Relaxed structures from a DFT study of Te on Si's site at the antiphase boundary on (110) in SiC (F-43m)

They can include metastable forms and reference structures, such as a clean host or a free molecule. Learned potentials proposed many of the starting structures, and made any amorphous part.

A guest at one site (C176Si175Te), relaxed in r2SCAN:
352
Lattice="6.1609 -8.7129 0 6.1609 8.7129 0 0 0 34.0665" pbc="T T T"
Si 4.597 -6.28 0.616
Si 7.725 -6.28 0.616
Si 1.586 -2.014 0.648
Si 10.736 -2.014 0.648
C 6.161 7.753 0.553
C 6.161 -5.236 0.675
Si 4.63 -1.977 0.664
Si 7.692 -1.977 0.664
C 3.084 -0.879 0.674
C 6.161 -0.878 0.676
C 9.238 -0.879 0.674
Si 4.629 2.388 0.663
Si 7.693 2.388 0.663
C 3.096 3.496 0.667
C 6.161 3.484 0.674
C 9.226 3.496 0.667
Te 6.161 -8.472 2.239
Si 3.084 -4.138 2.222
Si 6.161 -4.136 2.221
Si 9.238 -4.138 2.222
C 4.621 -3.057 2.204
C 7.701 -3.057 2.204
Si 3.155 0.194 2.221
Si 6.161 0.211 2.223
Si 9.167 0.194 2.221
C 4.64 1.309 2.205
C 7.682 1.309 2.205
C 1.693 1.395 2.199
C 10.629 1.395 2.199
Si 6.161 4.566 2.223
C 4.623 5.659 2.206
C 7.699 5.659 2.206
Si 4.63 -1.978 3.745
Si 7.692 -1.978 3.745
Si 4.629 2.388 3.748
Si 7.693 2.388 3.748
Si 4.596 -6.28 3.79
Si 7.726 -6.28 3.79
C 6.161 -5.236 3.774
Si 1.589 -2.021 3.766
Si 10.733 -2.021 3.766
C 3.083 -0.881 3.777
C 6.161 -0.881 3.777
C 9.239 -0.881 3.777
C 3.096 3.493 3.785
C 6.161 3.482 3.779
C 9.226 3.493 3.785
C 6.161 7.729 3.918
Si 6.161 -4.133 5.341
C 4.62 -3.061 5.259
C 7.702 -3.061 5.259
Si 3.088 0.217 5.339
Si 6.161 0.216 5.333
Si 9.234 0.217 5.339
C 1.542 1.294 5.256
C 4.622 1.297 5.256
C 7.7 1.297 5.256
C 10.78 1.294 5.256
Si 6.161 4.566 5.343
C 4.617 5.642 5.28
C 7.705 5.642 5.28
Si 6.161 -8.478 5.407
Si 3.083 -4.14 5.351
Si 9.239 -4.14 5.351
Si 4.621 -6.34 6.797
Si 7.701 -6.34 6.797
Si 1.544 -1.982 6.802
Si 4.623 -1.982 6.789
Si 7.699 -1.982 6.789
Si 10.777 -1.982 6.802
Si 4.621 2.37 6.789
Si 7.7 2.37 6.789
C 6.161 -5.243 6.913
C 3.081 -0.885 6.914
C 6.161 -0.885 6.912
C 9.241 -0.885 6.914
C 3.079 3.465 6.919
C 6.161 3.467 6.916
C 9.242 3.465 6.919
C 6.161 7.826 6.941
C 6.161 -4.56 8.402
C 3.08 -0.203 8.403
C 6.161 -0.204 8.402
C 9.242 -0.203 8.403
C 3.08 4.151 8.405
C 6.161 4.152 8.403
C 9.242 4.152 8.405
C 6.161 8.507 8.422
Si 4.621 -3.465 8.533
Si 7.701 -3.465 8.533
Si 1.54 0.889 8.541
Si 4.621 0.891 8.534
Si 7.701 0.891 8.534
Si 10.782 0.889 8.541
Si 4.62 5.245 8.539
Si 7.701 5.245 8.539
Si 6.161 -5.662 9.984
Si 3.081 -1.307 9.984
Si 6.161 -1.306 9.982
Si 9.241 -1.307 9.984
Si 6.161 3.05 9.984
Si 3.081 3.051 9.985
Si 9.241 3.051 9.985
Si 6.161 7.403 9.994
C 4.621 -2.386 10.057
C 7.701 -2.386 10.057
C 1.54 1.972 10.059
C 4.621 1.97 10.057
C 7.701 1.97 10.057
C 10.781 1.972 10.059
C 4.62 6.325 10.061
C 7.702 6.325 10.061
C 6.161 -4.564 11.533
C 3.08 -0.208 11.533
C 6.161 -0.208 11.532
C 9.241 -0.208 11.533
C 3.08 4.148 11.534
C 6.161 4.148 11.534
C 9.242 4.148 11.534
C 6.161 8.505 11.538
Si 4.621 -3.477 11.57
Si 7.701 -3.477 11.57
Si 1.54 0.879 11.572
Si 4.621 0.879 11.57
Si 7.701 0.879 11.57
Si 10.781 0.879 11.572
Si 4.62 5.234 11.572
Si 7.701 5.234 11.572
Si 6.161 -5.657 13.085
C 4.621 -2.388 13.101
C 7.701 -2.388 13.101
Si 3.08 -1.301 13.085
Si 6.161 -1.301 13.084
Si 9.241 -1.301 13.085
C 1.54 1.968 13.102
C 4.62 1.968 13.101
C 7.701 1.968 13.101
C 10.782 1.968 13.102
Si 3.08 3.055 13.085
Si 6.161 3.055 13.085
Si 9.241 3.055 13.085
C 4.621 6.325 13.103
C 7.701 6.325 13.103
Si 6.161 7.412 13.088
C 6.161 -4.565 14.627
Si 4.621 -3.476 14.634
Si 7.701 -3.476 14.634
C 3.08 -0.209 14.627
C 6.161 -0.209 14.627
C 9.241 -0.209 14.627
Si 1.54 0.881 14.635
Si 4.621 0.881 14.634
Si 7.701 0.881 14.634
Si 10.782 0.881 14.635
C 3.08 4.148 14.627
C 6.161 4.148 14.627
C 9.241 4.148 14.627
Si 4.621 5.237 14.635
Si 7.701 5.237 14.635
C 6.161 8.504 14.629
Si 6.161 -5.655 16.17
C 4.621 -2.387 16.17
C 7.701 -2.387 16.17
Si 3.08 -1.298 16.17
Si 6.161 -1.298 16.17
Si 9.241 -1.298 16.17
C 1.54 1.97 16.17
C 4.621 1.97 16.17
C 7.701 1.97 16.17
C 10.782 1.97 16.17
Si 3.08 3.058 16.17
Si 6.161 3.058 16.17
Si 9.241 3.058 16.17
C 4.621 6.326 16.171
C 7.701 6.326 16.171
Si 6.161 7.414 16.171
C 6.161 -4.563 17.713
Si 4.621 -3.474 17.706
Si 7.701 -3.474 17.706
C 3.08 -0.207 17.713
C 6.161 -0.207 17.713
C 9.241 -0.207 17.713
Si 1.54 0.882 17.706
Si 4.621 0.882 17.706
Si 7.701 0.882 17.706
Si 10.782 0.882 17.706
C 3.08 4.149 17.713
C 6.161 4.149 17.713
C 9.241 4.149 17.713
Si 4.621 5.238 17.706
Si 7.701 5.238 17.706
C 6.161 8.506 17.713
C 4.621 -2.385 19.239
C 7.701 -2.385 19.239
C 1.54 1.971 19.239
C 4.621 1.971 19.239
C 7.701 1.971 19.239
C 10.782 1.971 19.239
C 4.621 6.327 19.239
C 7.701 6.327 19.239
Si 6.161 -5.654 19.255
Si 3.08 -1.298 19.255
Si 6.161 -1.298 19.255
Si 9.241 -1.298 19.255
Si 3.08 3.059 19.255
Si 6.161 3.058 19.255
Si 9.241 3.059 19.255
Si 6.161 7.415 19.255
C 6.161 -4.56 20.806
Si 4.621 -3.474 20.771
Si 7.701 -3.474 20.771
C 3.08 -0.204 20.806
C 6.161 -0.204 20.807
C 9.241 -0.204 20.806
Si 1.54 0.883 20.77
Si 4.621 0.883 20.771
Si 7.701 0.883 20.771
Si 10.782 0.883 20.77
C 3.08 4.153 20.806
C 6.161 4.152 20.807
C 9.241 4.153 20.806
Si 4.621 5.239 20.771
Si 7.701 5.239 20.771
C 6.161 8.509 20.806
C 4.621 -2.381 22.283
C 7.701 -2.381 22.283
C 1.54 1.975 22.282
C 4.621 1.975 22.283
C 7.701 1.975 22.283
C 10.782 1.975 22.282
C 4.621 6.332 22.282
C 7.701 6.332 22.282
Si 6.161 -5.656 22.357
Si 3.08 -1.3 22.357
Si 6.161 -1.3 22.357
Si 9.241 -1.3 22.357
Si 3.08 3.057 22.357
Si 6.161 3.056 22.357
Si 9.241 3.057 22.357
Si 6.161 7.413 22.356
Si 4.621 -3.462 23.806
Si 7.701 -3.462 23.806
Si 1.54 0.894 23.805
Si 4.621 0.894 23.806
Si 7.701 0.894 23.806
Si 10.782 0.894 23.805
Si 4.621 5.251 23.806
Si 7.701 5.251 23.806
C 6.161 -4.555 23.936
C 3.08 -0.199 23.936
C 6.161 -0.199 23.937
C 9.241 -0.199 23.936
C 3.08 4.157 23.936
C 6.161 4.157 23.936
C 9.241 4.157 23.936
C 6.161 8.514 23.935
C 6.161 -5.242 25.422
C 3.08 -0.886 25.422
C 6.161 -0.886 25.423
C 9.241 -0.886 25.422
C 3.08 3.471 25.422
C 6.161 3.47 25.422
C 9.241 3.471 25.422
C 6.161 7.827 25.42
Si 4.621 -6.335 25.55
Si 7.701 -6.335 25.55
Si 1.54 -1.979 25.55
Si 4.621 -1.979 25.552
Si 7.701 -1.979 25.552
Si 10.781 -1.979 25.55
Si 4.621 2.377 25.552
Si 7.701 2.377 25.552
Si 6.161 -8.497 26.996
Si 3.081 -4.141 27
Si 6.161 -4.141 27
Si 9.241 -4.141 27
Si 3.081 0.215 27
Si 6.161 0.215 27.002
Si 9.241 0.215 27
Si 6.161 4.571 27
C 4.621 -3.06 27.076
C 7.701 -3.06 27.076
C 1.54 1.296 27.074
C 4.621 1.296 27.076
C 7.701 1.296 27.076
C 10.782 1.296 27.074
C 4.621 5.652 27.074
C 7.701 5.652 27.074
C 6.161 7.831 28.545
Si 4.62 -6.323 28.584
Si 7.701 -6.323 28.584
C 6.161 -5.237 28.552
Si 1.541 -1.968 28.584
Si 4.621 -1.968 28.587
Si 7.701 -1.968 28.587
Si 10.781 -1.968 28.584
C 3.08 -0.881 28.553
C 6.161 -0.881 28.554
C 9.241 -0.881 28.553
Si 4.621 2.388 28.587
Si 7.701 2.388 28.587
C 3.081 3.475 28.552
C 6.161 3.475 28.553
C 9.241 3.475 28.552
Si 6.161 -8.497 30.086
Si 3.081 -4.143 30.1
Si 6.161 -4.142 30.101
Si 9.241 -4.143 30.1
C 4.621 -3.056 30.121
C 7.701 -3.056 30.121
Si 3.082 0.213 30.102
Si 6.161 0.213 30.104
Si 9.24 0.213 30.102
C 1.54 1.299 30.117
C 4.621 1.3 30.122
C 7.701 1.3 30.122
C 10.782 1.299 30.117
Si 6.161 4.569 30.102
C 4.621 5.656 30.118
C 7.701 5.656 30.118
Si 4.619 -6.322 31.641
Si 7.703 -6.322 31.641
C 6.161 -5.235 31.648
Si 1.544 -1.968 31.643
Si 10.778 -1.968 31.643
C 3.081 -0.878 31.649
C 9.241 -0.878 31.65
C 3.081 3.476 31.646
C 6.161 3.476 31.649
C 9.241 3.476 31.646
C 6.161 7.833 31.628
Si 4.622 -1.968 31.652
Si 7.7 -1.968 31.652
C 6.161 -0.878 31.651
Si 4.622 2.386 31.653
Si 7.7 2.386 31.653
Si 6.161 -8.478 33.128
Si 3.082 -4.141 33.178
Si 6.161 -4.138 33.185
Si 9.24 -4.141 33.178
C 4.621 -3.056 33.192
C 7.701 -3.056 33.192
Si 3.089 0.214 33.188
Si 6.161 0.212 33.194
Si 9.233 0.214 33.188
C 1.544 1.301 33.191
C 4.622 1.301 33.196
C 7.7 1.301 33.196
C 10.778 1.301 33.191
Si 6.161 4.564 33.188
C 4.619 5.651 33.178
C 7.703 5.651 33.178

A guest at one site (C176Si175Te), relaxed in r2SCAN:
352
Lattice="6.1609 -8.7129 0 6.1609 8.7129 0 0 0 34.0665" pbc="T T T"
Si 4.551 -6.35 0.671
Te 7.7 -6.346 0.669
C 6.025 -5.143 0.679
Si 1.539 -1.979 0.671
Si 4.622 -1.971 0.672
Si 7.7 -1.968 0.672
Si 10.777 -1.971 0.672
C 3.076 -0.876 0.679
C 6.159 -0.881 0.678
C 9.24 -0.881 0.678
Si 4.687 2.363 0.671
Si 7.7 2.381 0.671
C 6.176 3.484 0.678
C 9.223 3.484 0.678
C 3.213 3.57 0.679
C 6.162 7.837 0.679
Si 3.071 -4.141 2.231
C 7.699 -3.057 2.209
C 4.604 -3.043 2.216
Si 6.169 0.208 2.229
Si 9.23 0.208 2.229
C 4.622 1.299 2.212
C 7.699 1.299 2.208
C 10.777 1.299 2.212
Si 6.167 4.572 2.231
C 4.634 5.67 2.216
C 7.699 5.661 2.21
Si 6.11 -8.545 2.252
Si 6.138 -4.094 2.276
Si 9.261 -4.094 2.276
Si 3.128 0.168 2.252
C 1.538 1.209 2.354
Si 7.699 2.385 3.746
Si 4.611 -6.327 3.753
Si 7.699 -6.306 3.823
C 6.157 -5.236 3.784
Si 1.538 -1.979 3.753
Si 4.621 -1.971 3.762
Si 7.699 -1.965 3.756
Si 10.778 -1.971 3.762
C 3.081 -0.891 3.799
C 6.159 -0.881 3.781
C 9.24 -0.881 3.781
Si 4.627 2.385 3.753
C 3.081 3.477 3.784
C 6.16 3.477 3.778
C 9.239 3.477 3.778
C 6.157 7.822 3.799
Si 6.154 -8.497 5.349
Si 3.078 -4.143 5.338
Si 6.158 -4.135 5.35
Si 9.24 -4.135 5.35
C 4.619 -3.063 5.265
C 7.699 -3.06 5.262
Si 3.083 0.216 5.349
Si 6.161 0.218 5.337
Si 9.238 0.218 5.337
C 1.538 1.291 5.288
C 4.619 1.297 5.261
C 7.699 1.297 5.258
C 10.78 1.297 5.261
Si 6.16 4.57 5.338
C 4.618 5.649 5.265
C 7.699 5.65 5.262
Si 4.618 -6.338 6.79
Si 7.699 -6.335 6.81
Si 1.538 -1.983 6.789
Si 4.62 -1.982 6.792
Si 7.699 -1.979 6.79
Si 10.779 -1.982 6.792
Si 4.62 2.375 6.79
Si 7.699 2.374 6.787
C 6.159 -5.243 6.92
C 3.079 -0.887 6.919
C 6.159 -0.885 6.914
C 9.24 -0.885 6.914
C 3.079 3.47 6.92
C 6.159 3.469 6.915
C 9.239 3.469 6.915
C 6.158 7.825 6.919
C 6.159 -4.557 8.406
C 3.079 -0.202 8.405
C 6.159 -0.201 8.402
C 9.24 -0.201 8.402
C 3.079 4.156 8.406
C 6.159 4.155 8.402
C 9.24 4.155 8.402
C 6.159 8.511 8.405
Si 4.619 -3.464 8.535
Si 7.699 -3.462 8.535
Si 1.538 0.89 8.543
Si 4.619 0.893 8.534
Si 7.699 0.893 8.532
Si 10.78 0.893 8.534
Si 4.619 5.249 8.535
Si 7.699 5.249 8.533
Si 6.159 -5.659 9.985
Si 3.079 -1.304 9.984
Si 6.159 -1.302 9.982
Si 9.24 -1.302 9.982
Si 3.079 3.054 9.985
Si 6.159 3.054 9.982
Si 9.239 3.054 9.982
Si 6.159 7.409 9.984
C 4.619 -2.383 10.057
C 7.699 -2.382 10.057
C 1.538 1.973 10.061
C 4.619 1.973 10.057
C 7.699 1.973 10.055
C 10.78 1.973 10.057
C 4.619 6.33 10.057
C 7.699 6.329 10.057
C 6.159 -4.562 11.533
C 3.079 -0.206 11.533
C 6.159 -0.205 11.532
C 9.24 -0.205 11.532
C 3.079 4.151 11.533
C 6.159 4.151 11.532
C 9.24 4.151 11.532
C 6.159 8.507 11.533
Si 4.619 -3.475 11.569
Si 7.699 -3.475 11.569
Si 1.538 0.881 11.572
Si 4.619 0.882 11.569
Si 7.699 0.882 11.568
Si 10.78 0.882 11.569
Si 4.619 5.238 11.569
Si 7.699 5.238 11.569
Si 6.159 -5.655 13.084
C 4.619 -2.386 13.101
C 7.699 -2.386 13.1
Si 3.079 -1.299 13.084
Si 6.159 -1.298 13.083
Si 9.24 -1.298 13.083
C 1.539 1.971 13.102
C 4.619 1.971 13.1
C 7.699 1.971 13.1
C 10.78 1.971 13.1
Si 3.079 3.058 13.084
Si 6.159 3.058 13.083
Si 9.24 3.058 13.083
C 4.619 6.327 13.101
C 7.699 6.327 13.1
Si 6.159 7.414 13.084
C 6.159 -4.563 14.626
Si 4.619 -3.474 14.633
Si 7.699 -3.474 14.633
C 3.079 -0.207 14.626
C 6.159 -0.207 14.626
C 9.24 -0.207 14.626
Si 1.539 0.882 14.634
Si 4.619 0.883 14.633
Si 7.699 0.883 14.633
Si 10.78 0.883 14.633
C 3.079 4.15 14.626
C 6.159 4.15 14.626
C 9.24 4.15 14.626
Si 4.619 5.239 14.633
Si 7.699 5.239 14.633
C 6.159 8.506 14.626
Si 6.159 -5.653 16.169
C 4.619 -2.385 16.169
C 7.7 -2.385 16.169
Si 3.079 -1.297 16.169
Si 6.159 -1.297 16.169
Si 9.24 -1.297 16.169
C 1.539 1.971 16.169
C 4.619 1.971 16.169
C 7.7 1.971 16.169
C 10.78 1.971 16.169
Si 3.079 3.06 16.169
Si 6.159 3.059 16.169
Si 9.24 3.059 16.169
C 4.619 6.328 16.169
C 7.7 6.327 16.169
Si 6.159 7.416 16.169
C 6.159 -4.563 17.711
Si 4.619 -3.473 17.705
Si 7.7 -3.473 17.705
C 3.079 -0.206 17.711
C 6.159 -0.206 17.711
C 9.24 -0.206 17.711
Si 1.539 0.883 17.704
Si 4.619 0.883 17.705
Si 7.7 0.883 17.705
Si 10.78 0.883 17.705
C 3.079 4.15 17.711
C 6.159 4.15 17.711
C 9.24 4.15 17.711
Si 4.619 5.239 17.705
Si 7.7 5.239 17.705
C 6.159 8.507 17.711
C 4.619 -2.385 19.237
C 7.7 -2.385 19.237
C 1.539 1.972 19.237
C 4.619 1.972 19.237
C 7.7 1.971 19.237
C 10.78 1.972 19.237
C 4.619 6.328 19.237
C 7.7 6.328 19.237
Si 6.159 -5.654 19.254
Si 3.079 -1.298 19.254
Si 6.159 -1.297 19.254
Si 9.24 -1.297 19.254
Si 3.079 3.059 19.254
Si 6.159 3.059 19.254
Si 9.24 3.059 19.254
Si 6.159 7.415 19.254
C 6.16 -4.56 20.805
Si 4.619 -3.474 20.769
Si 7.7 -3.474 20.769
C 3.079 -0.204 20.805
C 6.159 -0.204 20.805
C 9.24 -0.204 20.805
Si 1.539 0.882 20.768
Si 4.619 0.883 20.769
Si 7.7 0.883 20.769
Si 10.78 0.883 20.769
C 3.079 4.153 20.805
C 6.159 4.152 20.805
C 9.24 4.152 20.805
Si 4.619 5.239 20.769
Si 7.7 5.239 20.769
C 6.16 8.509 20.805
C 4.619 -2.382 22.281
C 7.7 -2.381 22.281
C 1.539 1.975 22.279
C 4.619 1.975 22.281
C 7.7 1.975 22.282
C 10.78 1.975 22.281
C 4.619 6.331 22.281
C 7.7 6.331 22.281
Si 6.16 -5.657 22.355
Si 3.079 -1.301 22.355
Si 6.159 -1.3 22.356
Si 9.24 -1.3 22.356
Si 3.079 3.056 22.355
Si 6.16 3.056 22.356
Si 9.24 3.056 22.356
Si 6.16 7.412 22.355
Si 4.619 -3.463 23.804
Si 7.7 -3.462 23.804
Si 1.539 0.893 23.801
Si 4.619 0.894 23.804
Si 7.7 0.894 23.805
Si 10.78 0.894 23.804
Si 4.619 5.25 23.804
Si 7.7 5.25 23.805
C 6.16 -4.556 23.933
C 3.079 -0.2 23.934
C 6.16 -0.2 23.935
C 9.24 -0.2 23.935
C 3.079 4.157 23.933
C 6.159 4.156 23.935
C 9.24 4.156 23.935
C 6.16 8.513 23.934
C 6.16 -5.243 25.419
C 3.079 -0.888 25.419
C 6.16 -0.887 25.421
C 9.24 -0.887 25.421
C 3.079 3.47 25.419
C 6.16 3.469 25.421
C 9.24 3.469 25.421
C 6.159 7.825 25.419
Si 4.619 -6.337 25.549
Si 7.7 -6.336 25.543
Si 1.539 -1.981 25.549
Si 4.62 -1.981 25.548
Si 7.7 -1.98 25.549
Si 10.78 -1.981 25.548
Si 4.62 2.376 25.549
Si 7.7 2.376 25.55
Si 6.159 -8.5 26.995
Si 3.079 -4.143 26.999
Si 6.159 -4.141 26.996
Si 9.24 -4.141 26.996
Si 3.08 0.213 26.995
Si 6.16 0.215 26.999
Si 9.24 0.215 26.999
Si 6.16 4.57 26.999
C 4.619 -3.062 27.073
C 7.7 -3.061 27.074
C 1.539 1.293 27.064
C 4.619 1.295 27.074
C 7.7 1.295 27.076
C 10.781 1.295 27.074
C 4.62 5.651 27.073
C 7.7 5.651 27.074
C 6.16 -5.24 28.548
C 3.079 -0.884 28.548
C 3.079 3.473 28.548
C 6.159 7.829 28.548
Si 4.618 -6.326 28.584
Si 7.7 -6.325 28.565
Si 1.539 -1.972 28.584
Si 4.62 -1.97 28.582
Si 7.7 -1.968 28.584
Si 10.78 -1.97 28.582
C 6.159 -0.882 28.553
C 9.24 -0.882 28.553
Si 4.621 2.386 28.584
Si 7.7 2.386 28.587
C 6.16 3.473 28.553
C 9.24 3.473 28.553
Si 6.155 -8.501 30.091
Si 3.078 -4.147 30.102
Si 6.159 -4.14 30.09
Si 9.241 -4.14 30.09
C 4.62 -3.061 30.116
C 7.7 -3.058 30.119
Si 3.084 0.212 30.091
Si 6.161 0.213 30.102
Si 9.238 0.213 30.102
C 1.539 1.294 30.094
C 4.62 1.299 30.12
C 7.7 1.299 30.123
C 10.78 1.299 30.12
Si 6.16 4.566 30.102
C 4.619 5.651 30.116
C 7.7 5.652 30.119
Si 4.612 -6.329 31.65
Si 7.7 -6.308 31.58
C 6.158 -5.236 31.649
Si 1.539 -1.981 31.649
Si 4.622 -1.973 31.64
Si 7.7 -1.967 31.647
Si 10.778 -1.973 31.64
C 3.082 -0.891 31.632
C 6.159 -0.881 31.65
C 9.24 -0.881 31.65
Si 4.627 2.384 31.65
C 3.081 3.477 31.649
C 6.157 7.822 31.632
Si 7.7 2.384 31.656
C 6.16 3.477 31.653
C 9.239 3.477 31.653
Si 6.138 -4.096 33.149
Si 9.261 -4.096 33.149
C 1.539 1.205 33.052
Si 6.11 -8.548 33.172
Si 3.071 -4.143 33.192
C 7.7 -3.057 33.197
C 4.604 -3.043 33.19
Si 3.129 0.165 33.172
Si 6.169 0.206 33.195
Si 9.23 0.206 33.195
C 4.622 1.299 33.195
C 7.7 1.299 33.198
C 10.777 1.299 33.195
Si 6.167 4.57 33.192
C 4.634 5.67 33.19
C 7.7 5.66 33.196
